La3TiO6 (P-62m)

La3TiO6 was built from Y3TiO6 (P-62m; itself a randomly generated crystal) by replacing Y by La.

Method
We optimised the atoms and lattice with plane-wave r2SCAN in VASP, keeping the symmetry. For comparison we relaxed it with PBEsol (VASP) and the machine-learned potential SevenNet-l3i5.

Computing times, on virtual CPUs of a shared Intel Xeon server
Method | k-points | One run
r2SCAN (VASP) | 6×6×8 | not given
PBEsol (VASP) | 6×6×8 | not given
SCAN (GPAW) | 6×6×8 | 2 h on 8 CPUs
HSEsol (VASP) | 3×3×5 | not given
SevenNet-l3i5 | n/a | under 1 s on 1 CPU
One run is the wall time to compute the 10-atom cell from scratch, at fixed geometry with those k-points, plus any analysis of its bands, orbitals and charges, which differs between methods.

r2SCAN tends to overstate a metal's moments. The density of states is a broadened average over interpolated bands, and can be 20% or more from the value at the Fermi level itself. The spins were started parallel, and another order may lie lower.

Structure
The crystal is hexagonal (P-62m). Its primitive cell in extended XYZ format, in Å:
10
Lattice="3.6506 -6.3231 0 3.6506 6.3231 0 0 0 4.3818" pbc="T T T"
O 3.651 -2.108 2.191
O 2.71 -4.694 0
O 2.71 4.694 0
O 1.881 0 0
O 0 0 2.191
O 3.651 2.108 2.191
Ti 0 0 0
La 2.331 -4.038 2.191
La 2.331 4.038 2.191
La 2.639 0 2.191

Stability
At 0 K, SevenNet-l3i5 finds no imaginary vibration in a supercell of 20 atoms.

Properties
Property | Method and value
Formation energy (eV/atom) | r2SCAN gives −3.408, PBEsol gives −3.194, SevenNet-l3i5 gives −3.214
Spin moment per atom (μB) | r2SCAN gives 0.08, PBEsol gives 0.07
Volume per atom (Å³) | r2SCAN gives 20.23, PBEsol gives 19.80, SevenNet-l3i5 gives 20.54
Bulk modulus (GPa) | SevenNet-l3i5 gives 85
Density of states at E_F (states/eV per atom) | r2SCAN gives 0.40, PBEsol gives 0.43

It has no band gap in r2SCAN, and the states at the Fermi level are mainly Ti d. r2SCAN in the program GPAW has no result, as it didn't converge within the allowed steps.